Relaxed structures from a DFT study of V on Al's site at the 1/2⟨110⟩ edge dislocation in Al (Fm-3m)

They can include metastable forms and reference structures, such as a clean host or a free molecule. Learned potentials proposed many of the starting structures, and made any amorphous part.

The defect in the dipole's cell (Al743V), relaxed in PBEsol with the first 504 atoms held:
744
Lattice="44.2214 0 0 0.0733 27.8419 2.4589 0 0 9.8355" pbc="T T T"
Al 5.705 1.381 0.748
Al 17.616 1.38 0.744
Al 8.663 1.494 0.717
Al 11.652 1.538 0.703
Al 14.649 1.497 0.713
Al 29.39 0.795 0.841
Al 26.454 0.918 0.82
Al 23.516 1.069 0.798
Al 44.054 1.094 0.795
Al 2.763 1.239 0.775
Al 20.571 1.227 0.774
Al 29.549 7.71 0.784
Al 32.38 7.662 0.786
Al 35.214 7.672 0.785
Al 38.047 7.735 0.78
Al 26.724 7.805 0.781
Al 40.875 7.838 0.775
Al 23.913 7.932 0.781
Al 43.688 7.966 0.775
Al 2.254 8.104 0.787
Al 21.132 8.079 0.795
Al 18.395 8.247 0.841
Al 4.997 8.258 0.827
Al 7.69 8.405 0.917
Al 15.707 8.394 0.939
Al 10.361 8.413 1.019
Al 13.035 8.398 1.031
Al 7.086 3.719 1.524
Al 16.238 3.718 1.517
Al 10.112 3.793 1.476
Al 13.195 3.79 1.47
Al 33.798 3.027 1.644
Al 27.994 3.139 1.628
Al 30.898 3.052 1.641
Al 36.697 3.073 1.636
Al 39.597 3.172 1.621
Al 25.085 3.265 1.61
Al 42.499 3.298 1.605
Al 1.188 3.435 1.587
Al 22.164 3.411 1.589
Al 4.118 3.578 1.564
Al 19.221 3.568 1.561
Al 30.992 10.008 1.591
Al 28.193 10.083 1.593
Al 25.406 10.202 1.598
Al 0.751 10.38 1.605
Al 22.637 10.352 1.61
Al 3.505 10.539 1.625
Al 19.889 10.521 1.634
Al 25.61 17.272 1.602
Al 22.864 17.443 1.628
Al 20.097 17.596 1.641
Al 6.101 17.719 1.649
Al 17.312 17.719 1.646
Al 8.904 17.8 1.65
Al 11.71 17.828 1.65
Al 14.514 17.8 1.649
Al 6.241 10.697 1.658
Al 17.155 10.689 1.668
Al 8.977 10.79 1.696
Al 11.7 10.8 1.716
Al 14.421 10.78 1.704
Al 11.655 6.036 2.095
Al 8.524 6.027 2.199
Al 14.783 6.018 2.173
Al 5.454 5.922 2.335
Al 17.883 5.912 2.322
Al 32.364 5.342 2.441
Al 29.497 5.393 2.436
Al 35.23 5.352 2.439
Al 38.097 5.42 2.431
Al 26.625 5.492 2.425
Al 40.967 5.527 2.42
Al 23.745 5.62 2.411
Al 43.842 5.652 2.407
Al 2.512 5.784 2.388
Al 20.845 5.761 2.386
Al 26.855 12.482 2.41
Al 24.095 12.63 2.425
Al 21.346 12.799 2.448
Al 24.37 19.717 2.442
Al 22.008 26.727 2.445
Al 4.394 26.88 2.424
Al 19.069 26.879 2.423
Al 7.321 27.003 2.404
Al 16.133 27.007 2.401
Al 4.802 12.976 2.467
Al 18.598 12.964 2.473
Al 7.563 13.094 2.491
Al 10.326 13.146 2.512
Al 13.083 13.143 2.515
Al 15.841 13.085 2.497
Al 21.592 19.866 2.459
Al 18.784 19.995 2.46
Al 7.463 20.091 2.46
Al 10.297 20.148 2.455
Al 13.13 20.15 2.454
Al 15.961 20.096 2.456
Al 27.911 26.417 2.5
Al 24.955 26.569 2.469
Al 22.045 1.147 3.245
Al 1.297 1.166 3.244
Al 4.233 1.311 3.221
Al 19.095 1.305 3.219
Al 7.181 1.444 3.191
Al 16.135 1.446 3.186
Al 10.153 1.526 3.166
Al 13.155 1.528 3.164
Al 30.964 7.679 3.245
Al 33.797 7.66 3.245
Al 36.631 7.697 3.241
Al 28.135 7.753 3.241
Al 39.463 7.782 3.236
Al 25.316 7.866 3.239
Al 42.284 7.9 3.233
Al 0.865 8.034 3.237
Al 22.517 8.003 3.244
Al 25.527 14.91 3.235
Al 30.859 0.752 3.307
Al 27.922 0.852 3.29
Al 24.986 0.992 3.268
Al 3.632 8.179 3.261
Al 19.757 8.16 3.271
Al 6.349 8.34 3.325
Al 17.047 8.333 3.343
Al 22.78 15.08 3.26
Al 20.027 15.244 3.281
Al 6.145 15.385 3.292
Al 17.263 15.379 3.293
Al 8.927 15.467 3.3
Al 11.709 15.494 3.305
Al 14.488 15.464 3.302
Al 26.151 21.96 3.344
Al 23.22 22.108 3.301
Al 20.329 22.245 3.282
Al 5.983 22.359 3.272
Al 8.851 22.444 3.263
Al 14.583 22.448 3.261
Al 17.453 22.364 3.269
Al 11.717 22.477 3.258
Al 9.027 8.428 3.433
Al 11.697 8.394 3.499
Al 14.37 8.41 3.452
Al 11.652 3.796 3.923
Al 2.65 3.506 4.036
Al 20.697 3.488 4.035
Al 17.735 3.647 4
Al 5.596 3.651 4.005
Al 8.59 3.769 3.958
Al 14.726 3.768 3.95
Al 32.348 3.03 4.102
Al 35.247 3.042 4.1
Al 29.447 3.089 4.094
Al 38.147 3.118 4.088
Al 26.541 3.199 4.078
Al 41.047 3.233 4.072
Al 23.627 3.337 4.059
Al 43.952 3.366 4.055
Al 29.592 10.04 4.051
Al 26.798 10.138 4.054
Al 24.019 10.274 4.062
Al 21.261 10.434 4.079
Al 2.13 10.458 4.072
Al 4.874 10.62 4.099
Al 18.521 10.609 4.109
Al 15.787 10.747 4.146
Al 7.609 10.757 4.136
Al 24.239 17.359 4.075
Al 21.483 17.522 4.095
Al 18.706 17.662 4.103
Al 7.502 17.765 4.108
Al 10.307 17.821 4.109
Al 13.113 17.821 4.108
Al 15.914 17.766 4.107
Al 24.828 24.307 4.126
Al 21.895 24.46 4.102
Al 4.472 24.598 4.084
Al 18.979 24.6 4.082
Al 7.372 24.71 4.068
Al 16.072 24.715 4.065
Al 10.271 24.779 4.057
Al 13.17 24.782 4.056
Al 10.341 10.801 4.169
Al 13.059 10.794 4.173
Al 10.096 6.039 4.586
Al 13.213 6.032 4.57
Al 6.968 5.985 4.738
Al 16.353 5.978 4.715
Al 19.376 5.836 4.822
Al 3.973 5.853 4.828
Al 11.724 27.094 4.846
Al 33.797 5.339 4.899
Al 28.062 5.438 4.89
Al 30.931 5.361 4.898
Al 36.663 5.38 4.894
Al 39.532 5.47 4.885
Al 25.187 5.554 4.878
Al 42.403 5.588 4.873
Al 1.063 5.718 4.858
Al 22.299 5.689 4.859
Al 28.239 12.423 4.863
Al 25.473 12.552 4.875
Al 22.72 12.714 4.894
Al 3.424 12.899 4.914
Al 19.973 12.884 4.919
Al 6.181 13.042 4.938
Al 17.221 13.032 4.944
Al 25.742 19.634 4.881
Al 22.986 19.793 4.912
Al 20.191 19.933 4.919
Al 6.047 20.046 4.921
Al 17.374 20.05 4.917
Al 8.88 20.126 4.916
Al 14.546 20.129 4.914
Al 11.713 20.156 4.913
Al 26.432 26.49 4.943
Al 23.481 26.648 4.915
Al 2.931 26.811 4.892
Al 20.538 26.804 4.893
Al 5.857 26.946 4.872
Al 17.601 26.947 4.871
Al 8.787 27.05 4.854
Al 14.664 27.054 4.852
Al 8.945 13.128 4.961
Al 14.462 13.121 4.967
Al 11.705 13.151 4.976
Al 8.663 1.494 5.635
Al 11.652 1.538 5.621
Al 14.649 1.497 5.631
Al 26.454 0.919 5.738
Al 23.516 1.069 5.716
Al 44.054 1.094 5.713
Al 2.763 1.239 5.692
Al 20.571 1.227 5.692
Al 5.705 1.381 5.666
Al 17.616 1.38 5.662
Al 29.549 7.71 5.702
Al 32.38 7.662 5.704
Al 35.214 7.672 5.702
Al 38.047 7.735 5.698
Al 26.724 7.805 5.698
Al 40.875 7.838 5.693
Al 23.913 7.932 5.698
Al 43.688 7.966 5.693
Al 2.254 8.104 5.704
Al 21.132 8.079 5.712
Al 4.997 8.258 5.745
Al 26.903 14.833 5.681
Al 24.154 14.994 5.707
Al 21.405 15.164 5.73
Al 4.758 15.325 5.746
Al 18.647 15.317 5.747
Al 21.772 22.178 5.749
Al 18.89 22.308 5.734
Al 7.418 22.407 5.726
Al 16.018 22.412 5.723
Al 10.284 22.468 5.719
Al 13.15 22.47 5.718
Al 29.39 0.795 5.759
Al 18.395 8.247 5.759
Al 7.69 8.405 5.835
Al 7.536 15.433 5.756
Al 15.876 15.428 5.757
Al 10.318 15.488 5.762
Al 13.099 15.486 5.763
Al 24.678 22.036 5.776
Al 10.361 8.413 5.937
Al 13.035 8.397 5.948
Al 15.707 8.394 5.856
Al 7.086 3.719 6.442
Al 16.238 3.718 6.435
Al 10.112 3.792 6.393
Al 13.195 3.789 6.388
Al 27.994 3.139 6.546
Al 39.597 3.172 6.539
Al 25.085 3.265 6.528
Al 42.499 3.298 6.522
Al 1.188 3.435 6.505
Al 22.164 3.411 6.507
Al 4.118 3.578 6.481
Al 19.221 3.568 6.479
Al 30.992 10.008 6.509
Al 28.193 10.083 6.511
Al 25.406 10.202 6.516
Al 0.751 10.38 6.522
Al 22.637 10.352 6.528
Al 3.505 10.539 6.543
Al 25.61 17.272 6.52
Al 22.864 17.443 6.545
Al 20.435 24.532 6.55
Al 5.922 24.658 6.534
Al 17.525 24.662 6.532
Al 8.822 24.752 6.52
Al 11.72 24.79 6.514
Al 14.621 24.756 6.518
Al 33.798 3.027 6.561
Al 30.898 3.052 6.558
Al 36.697 3.073 6.554
Al 19.889 10.521 6.552
Al 6.241 10.697 6.576
Al 17.155 10.689 6.586
Al 8.977 10.79 6.614
Al 11.7 10.8 6.634
Al 14.421 10.78 6.622
Al 20.097 17.596 6.559
Al 6.101 17.719 6.567
Al 17.312 17.719 6.564
Al 8.904 17.8 6.567
Al 11.71 17.828 6.567
Al 14.514 17.8 6.566
Al 26.307 24.227 6.601
Al 23.359 24.385 6.572
Al 11.655 6.036 7.013
Al 8.525 6.027 7.116
Al 14.782 6.018 7.09
Al 17.883 5.912 7.24
Al 38.097 5.42 7.349
Al 26.625 5.492 7.343
Al 40.967 5.527 7.338
Al 23.745 5.62 7.328
Al 43.842 5.652 7.325
Al 2.512 5.784 7.306
Al 20.845 5.761 7.304
Al 5.454 5.922 7.253
Al 26.855 12.481 7.327
Al 24.095 12.63 7.343
Al 4.394 26.88 7.342
Al 19.069 26.879 7.341
Al 7.321 27.003 7.321
Al 16.133 27.007 7.319
Al 10.255 27.081 7.307
Al 13.195 27.084 7.307
Al 32.364 5.342 7.358
Al 29.497 5.393 7.354
Al 35.23 5.352 7.356
Al 21.346 12.799 7.365
Al 4.802 12.976 7.385
Al 18.598 12.964 7.391
Al 7.563 13.094 7.408
Al 10.326 13.146 7.43
Al 13.083 13.143 7.433
Al 15.841 13.085 7.415
Al 24.37 19.717 7.36
Al 21.592 19.866 7.376
Al 18.784 19.995 7.377
Al 7.463 20.091 7.377
Al 10.297 20.148 7.373
Al 13.13 20.15 7.372
Al 15.961 20.096 7.374
Al 27.911 26.417 7.418
Al 24.955 26.569 7.387
Al 22.008 26.727 7.363
Al 4.233 1.311 8.139
Al 19.095 1.305 8.136
Al 7.181 1.444 8.108
Al 16.135 1.446 8.104
Al 10.153 1.526 8.083
Al 13.154 1.528 8.081
Al 30.859 0.752 8.224
Al 27.922 0.852 8.207
Al 24.986 0.992 8.185
Al 22.045 1.147 8.163
Al 1.297 1.166 8.161
Al 30.964 7.68 8.162
Al 33.797 7.66 8.162
Al 36.631 7.697 8.159
Al 28.135 7.753 8.158
Al 39.463 7.782 8.153
Al 25.316 7.866 8.156
Al 42.284 7.9 8.15
Al 0.865 8.034 8.155
Al 22.518 8.003 8.161
Al 3.632 8.179 8.178
Al 19.757 8.159 8.188
Al 6.349 8.34 8.242
Al 25.527 14.91 8.153
Al 22.78 15.08 8.178
Al 20.027 15.244 8.198
Al 6.145 15.385 8.21
Al 17.263 15.379 8.211
Al 8.927 15.467 8.218
Al 11.709 15.494 8.223
Al 14.488 15.464 8.22
Al 23.22 22.108 8.219
Al 20.329 22.245 8.2
Al 5.983 22.359 8.19
Al 8.851 22.444 8.18
Al 14.583 22.448 8.178
Al 17.453 22.364 8.187
Al 11.717 22.477 8.176
Al 17.047 8.334 8.26
Al 26.151 21.96 8.262
Al 9.026 8.428 8.35
Al 11.697 8.394 8.416
Al 14.37 8.41 8.369
Al 11.652 3.796 8.841
Al 17.735 3.647 8.917
Al 5.597 3.651 8.922
Al 8.59 3.769 8.875
Al 14.726 3.768 8.867
Al 32.348 3.03 9.02
Al 35.247 3.042 9.017
Al 29.447 3.089 9.011
Al 38.147 3.118 9.005
Al 26.541 3.199 8.996
Al 41.047 3.233 8.989
Al 23.627 3.337 8.976
Al 43.952 3.366 8.972
Al 2.649 3.506 8.953
Al 20.697 3.488 8.953
Al 29.592 10.04 8.968
Al 26.798 10.138 8.971
Al 24.019 10.274 8.979
Al 21.261 10.434 8.996
Al 2.13 10.458 8.99
Al 4.874 10.62 9.017
Al 18.522 10.609 9.026
Al 24.239 17.359 8.993
Al 21.483 17.522 9.012
Al 18.706 17.662 9.021
Al 7.502 17.765 9.025
Al 10.307 17.821 9.026
Al 13.113 17.821 9.025
Al 15.914 17.766 9.024
Al 24.828 24.307 9.044
Al 21.895 24.46 9.019
Al 4.472 24.598 9.001
Al 18.979 24.6 8.999
Al 7.372 24.71 8.985
Al 16.072 24.715 8.983
Al 10.271 24.779 8.975
Al 13.17 24.782 8.974
Al 15.787 10.747 9.063
Al 7.609 10.757 9.053
Al 10.341 10.801 9.086
Al 13.059 10.794 9.09
Al 10.095 6.039 9.503
Al 13.213 6.032 9.488
Al 16.352 5.978 9.631
Al 19.376 5.836 9.739
Al 3.973 5.853 9.745
Al 6.968 5.985 9.654
Al 33.797 5.339 9.816
Al 28.062 5.438 9.807
Al 30.931 5.361 9.815
Al 36.663 5.38 9.811
Al 39.532 5.47 9.802
Al 25.187 5.554 9.795
Al 42.403 5.588 9.79
Al 1.063 5.718 9.775
Al 22.299 5.689 9.777
Al 28.239 12.423 9.78
Al 25.473 12.552 9.792
Al 22.72 12.714 9.812
Al 3.424 12.899 9.832
Al 19.973 12.884 9.837
Al 25.742 19.634 9.798
Al 22.986 19.793 9.829
Al 20.191 19.933 9.836
Al 6.047 20.046 9.838
Al 17.374 20.05 9.834
Al 8.88 20.126 9.833
Al 14.546 20.129 9.831
Al 11.713 20.156 9.83
Al 23.481 26.648 9.833
Al 2.931 26.811 9.81
Al 20.538 26.804 9.81
Al 5.857 26.946 9.79
Al 17.601 26.948 9.788
Al 8.787 27.05 9.771
Al 11.724 27.094 9.764
Al 14.664 27.054 9.77
Al 6.181 13.042 9.855
Al 17.221 13.032 9.861
Al 8.945 13.128 9.878
Al 14.462 13.122 9.884
Al 11.705 13.151 9.893
Al 26.432 26.49 9.86
Al 26.903 14.833 10.599
Al 24.154 14.994 10.624
Al 21.405 15.164 10.648
Al 7.418 22.407 10.643
Al 16.018 22.412 10.64
Al 10.284 22.468 10.636
Al 13.15 22.47 10.635
Al 4.758 15.325 10.664
Al 18.647 15.317 10.664
Al 7.536 15.433 10.673
Al 15.876 15.428 10.674
Al 10.318 15.488 10.68
Al 13.099 15.486 10.681
Al 24.677 22.036 10.693
Al 21.772 22.178 10.667
Al 18.89 22.308 10.651
Al 17.525 24.662 11.449
Al 8.822 24.751 11.437
Al 11.72 24.79 11.431
Al 14.621 24.756 11.435
Al 26.307 24.227 11.519
Al 23.359 24.385 11.489
Al 20.435 24.532 11.468
Al 5.922 24.658 11.452
Al 10.255 27.081 12.225
Al 13.195 27.084 12.224
Al 35.274 0.735 0.848
Al 38.198 0.819 0.831
Al 41.124 0.95 0.811
Al 32.334 0.721 0.852
Al 31.085 17.034 1.542
Al 33.808 17.009 1.54
Al 33.799 9.992 1.59
Al 36.606 10.026 1.592
Al 39.402 10.114 1.594
Al 42.195 10.239 1.595
Al 28.345 17.11 1.57
Al 36.538 17.093 1.563
Al 39.235 17.216 1.587
Al 41.977 17.309 1.627
Al 0.519 17.462 1.639
Al 3.304 17.599 1.646
Al 32.48 19.421 2.213
Al 29.793 19.411 2.291
Al 35.165 19.385 2.251
V 37.776 19.412 2.335
Al 32.407 12.324 2.394
Al 35.192 12.337 2.398
Al 29.627 12.376 2.399
Al 37.968 12.429 2.403
Al 40.739 12.52 2.414
Al 43.509 12.659 2.426
Al 2.046 12.821 2.444
Al 27.105 19.547 2.392
Al 40.422 19.596 2.424
Al 1.468 26.739 2.442
Al 43.219 19.734 2.454
Al 1.807 19.868 2.464
Al 4.631 19.992 2.463
Al 30.882 26.309 2.532
Al 33.895 26.264 2.536
Al 36.867 26.306 2.519
Al 39.816 26.435 2.486
Al 42.76 26.595 2.461
Al 31.037 14.683 3.193
Al 33.789 14.655 3.19
Al 36.556 14.734 3.203
Al 28.28 14.769 3.211
Al 39.316 14.837 3.225
Al 42.083 14.933 3.25
Al 33.803 0.718 3.311
Al 36.738 0.774 3.3
Al 39.662 0.885 3.278
Al 42.588 1.02 3.261
Al 0.61 15.099 3.268
Al 3.371 15.257 3.282
Al 41.554 21.978 3.306
Al 0.231 22.111 3.29
Al 3.112 22.242 3.28
Al 38.539 21.768 3.392
Al 29.199 21.823 3.466
Al 35.499 21.762 3.543
Al 32.324 21.781 3.612
Al 32.395 9.99 4.049
Al 35.201 9.998 4.05
Al 38.006 10.063 4.049
Al 32.426 17.005 3.998
Al 35.133 17.001 4.004
Al 29.709 17.058 4.012
Al 37.879 17.15 3.974
Al 26.975 17.186 4.046
Al 40.803 10.169 4.053
Al 43.586 10.307 4.057
Al 40.644 17.201 4.069
Al 43.374 17.374 4.095
Al 1.912 17.533 4.101
Al 4.701 17.665 4.107
Al 39.918 24.151 4.13
Al 42.868 24.324 4.114
Al 1.567 24.464 4.098
Al 30.811 24.041 4.218
Al 33.894 24.009 4.236
Al 36.96 24.03 4.202
Al 27.795 24.149 4.164
Al 31.125 19.404 4.698
Al 33.799 19.407 4.669
Al 36.47 19.415 4.68
Al 28.446 19.462 4.809
Al 39.121 19.485 4.791
Al 31.014 12.342 4.857
Al 33.796 12.319 4.856
Al 36.58 12.356 4.854
Al 39.357 12.449 4.861
Al 42.128 12.583 4.88
Al 0.669 12.738 4.895
Al 41.84 19.645 4.897
Al 0.404 19.803 4.917
Al 3.218 19.932 4.924
Al 41.284 26.514 4.925
Al 44.225 26.667 4.908
Al 32.385 26.276 4.997
Al 35.382 26.287 4.992
Al 29.396 26.355 4.979
Al 38.346 26.377 4.958
Al 38.201 0.822 5.749
Al 41.127 0.952 5.728
Al 29.655 14.717 5.662
Al 32.41 14.66 5.651
Al 35.17 14.663 5.654
Al 37.938 14.734 5.661
Al 40.702 14.857 5.698
Al 43.458 15.016 5.722
Al 1.993 15.179 5.735
Al 1.67 22.178 5.743
Al 4.547 22.302 5.736
Al 32.332 0.723 5.772
Al 35.27 0.736 5.767
Al 27.65 21.886 5.848
Al 40.049 21.891 5.8
Al 42.994 22.04 5.752
Al 30.76 21.789 6.012
Al 37 21.799 5.984
Al 33.893 21.773 6.063
Al 36.519 17.037 6.42
Al 33.799 9.987 6.509
Al 36.605 10.027 6.509
Al 39.405 10.114 6.511
Al 42.197 10.234 6.513
Al 31.076 17.029 6.462
Al 33.789 17.004 6.457
Al 28.343 17.111 6.489
Al 39.251 17.146 6.461
Al 41.995 17.298 6.545
Al 3.022 24.534 6.548
Al 0.525 17.458 6.557
Al 3.306 17.599 6.562
Al 38.445 24.111 6.636
Al 41.403 24.251 6.569
Al 0.113 24.397 6.559
Al 32.354 24.015 6.701
Al 35.431 24.02 6.692
Al 29.298 24.081 6.651
Al 32.467 19.422 7.129
Al 35.14 19.39 7.133
Al 29.791 19.411 7.216
Al 32.406 12.323 7.316
Al 35.189 12.329 7.317
Al 29.626 12.377 7.32
Al 37.969 12.401 7.319
Al 40.743 12.508 7.333
Al 43.509 12.659 7.346
Al 37.799 19.421 7.267
Al 27.102 19.546 7.309
Al 2.046 12.82 7.364
Al 40.487 19.58 7.353
Al 43.236 19.733 7.374
Al 1.813 19.866 7.381
Al 4.631 19.991 7.381
Al 36.868 26.325 7.44
Al 39.82 26.45 7.401
Al 42.761 26.596 7.372
Al 1.47 26.74 7.357
Al 30.889 26.305 7.451
Al 33.885 26.27 7.461
Al 31.037 14.688 8.112
Al 33.795 14.66 8.107
Al 36.556 14.689 8.112
Al 28.279 14.769 8.129
Al 39.321 14.784 8.136
Al 33.802 0.719 8.229
Al 36.737 0.769 8.22
Al 39.66 0.883 8.198
Al 42.592 1.023 8.181
Al 42.073 14.944 8.17
Al 0.608 15.105 8.188
Al 3.372 15.257 8.199
Al 41.566 21.987 8.22
Al 0.238 22.117 8.204
Al 3.114 22.243 8.199
Al 38.608 21.847 8.317
Al 29.189 21.824 8.382
Al 35.483 21.738 8.507
Al 32.347 21.773 8.524
Al 32.45 17.021 8.915
Al 35.17 17.009 8.914
Al 29.718 17.06 8.934
Al 37.888 17.051 8.889
Al 32.396 9.991 8.967
Al 35.203 10.003 8.969
Al 38.006 10.063 8.969
Al 40.801 10.174 8.972
Al 43.586 10.307 8.976
Al 26.977 17.185 8.962
Al 40.6 17.229 8.983
Al 43.351 17.39 9.014
Al 1.907 17.533 9.021
Al 4.699 17.664 9.025
Al 42.883 24.334 9.024
Al 1.575 24.47 9.013
Al 30.821 24.032 9.137
Al 36.96 24.034 9.118
Al 27.796 24.149 9.081
Al 39.948 24.192 9.056
Al 33.912 23.998 9.162
Al 31.135 19.405 9.627
Al 33.812 19.417 9.579
Al 36.482 19.333 9.715
Al 28.449 19.461 9.723
Al 31.018 12.345 9.775
Al 33.8 12.327 9.774
Al 36.582 12.365 9.778
Al 39.353 12.458 9.788
Al 42.125 12.59 9.799
Al 0.666 12.741 9.813
Al 39.107 19.511 9.825
Al 41.84 19.679 9.825
Al 0.404 19.801 9.841
Al 3.218 19.931 9.841
Al 41.295 26.527 9.846
Al 44.229 26.67 9.824
Al 32.388 26.271 9.919
Al 35.388 26.281 9.91
Al 29.396 26.353 9.893
Al 38.344 26.375 9.879
Al 29.66 14.722 10.577
Al 32.421 14.671 10.563
Al 35.179 14.676 10.574
Al 37.937 14.78 10.595
Al 40.692 14.874 10.619
Al 43.447 15.026 10.634
Al 1.988 15.181 10.651
Al 40.095 21.916 10.719
Al 43.02 22.058 10.67
Al 1.674 22.179 10.662
Al 4.55 22.302 10.652
Al 27.652 21.885 10.769
Al 37.096 21.708 10.863
Al 30.765 21.791 10.922
Al 33.877 21.768 10.998
Al 38.453 24.083 11.535
Al 41.421 24.261 11.499
Al 0.116 24.401 11.479
Al 3.021 24.532 11.468
Al 32.35 24.018 11.62
Al 35.465 23.98 11.591
Al 29.294 24.083 11.567
